Relaxed structures from a DFT study of these cases:
- solid C2H6Cl3NOSi (SMILES CN(C)O[Si](Cl)(Cl)Cl); molecular crystal, 8 formula units per primitive cell
- gaseous C2H6Cl3NOSi (SMILES CN(C)O[Si](Cl)(Cl)Cl); 8 formula units per primitive cell

They can include metastable forms, forms that only their symmetry keeps from distorting, and reference structures, such as a clean host or a free molecule. Many lattices were held, and may come from another functional.

The crystal (C2H6Cl3NOSi), relaxed in rev-vdW-DF2 with the lattice free:
{"group": "P2_1/c", "cell": {"a": 11.459, "b": 7.421, "c": 18.912, "beta": 98.41}, "sites": [["C", "4e", 0.1344, 0.2345, 0.9227], ["C", "4e", 0.2114, 0.0406, 0.1362], ["C", "4e", 0.3073, 0.2101, 0.863], ["C", "4e", 0.3718, 0.0411, 0.0658], ["Cl", "4e", 0.0662, 0.6624, 0.7781], ["Cl", "4e", 0.0967, 0.7492, 0.4518], ["Cl", "4e", 0.1668, 0.5316, 0.1408], ["Cl", "4e", 0.3338, 0.7204, 0.8701], ["Cl", "4e", 0.3815, 0.5327, 0.0416], ["Cl", "4e", 0.4454, 0.6009, 0.216], ["H", "4e", 0.0655, 0.1547, 0.9428], ["H", "4e", 0.0936, 0.17, 0.3814], ["H", "4e", 0.1542, 0.1285, 0.163], ["H", "4e", 0.1563, 0.539, 0.5949], ["H", "4e", 0.1839, 0.1911, 0.4678], ["H", "4e", 0.2609, 0.5518, 0.6757], ["H", "4e", 0.2682, 0.1958, 0.3206], ["H", "4e", 0.319, 0.5343, 0.5222], ["H", "4e", 0.3604, 0.2128, 0.406], ["H", "4e", 0.3645, 0.1133, 0.8407], ["H", "4e", 0.4221, 0.5536, 0.604], ["H", "4e", 0.4333, 0.1296, 0.0426], ["N", "4e", 0.2171, 0.1131, 0.8949], ["N", "4e", 0.2902, 0.1507, 0.1], ["O", "4e", 0.145, 0.0166, 0.8333], ["O", "4e", 0.3667, 0.2487, 0.1593], ["Si", "4e", 0.1624, 0.6953, 0.3587], ["Si", "4e", 0.3384, 0.0383, 0.6391]]}

A free molecule (2 C, 3 Cl, 6 H, 1 N, 1 O and 1 Si atoms), relaxed in rev-vdW-DF2:
14
pbc="F F F"
H 1.497 1.912 -0.177
H 1.892 0.452 -1.159
H 0.438 1.446 -1.539
H 1.474 0.526 1.864
H 0.4 -0.9 1.919
H 1.87 -0.929 0.877
Cl -2.64 -2.257 -1.561
Cl -2.561 1.055 -1.317
Cl -2.591 -0.807 1.428
O -0.26 -0.866 -0.591
N 0.257 0.295 0.203
C 1.073 1.061 -0.731
C 1.051 -0.299 1.272
Si -1.899 -0.69 -0.489
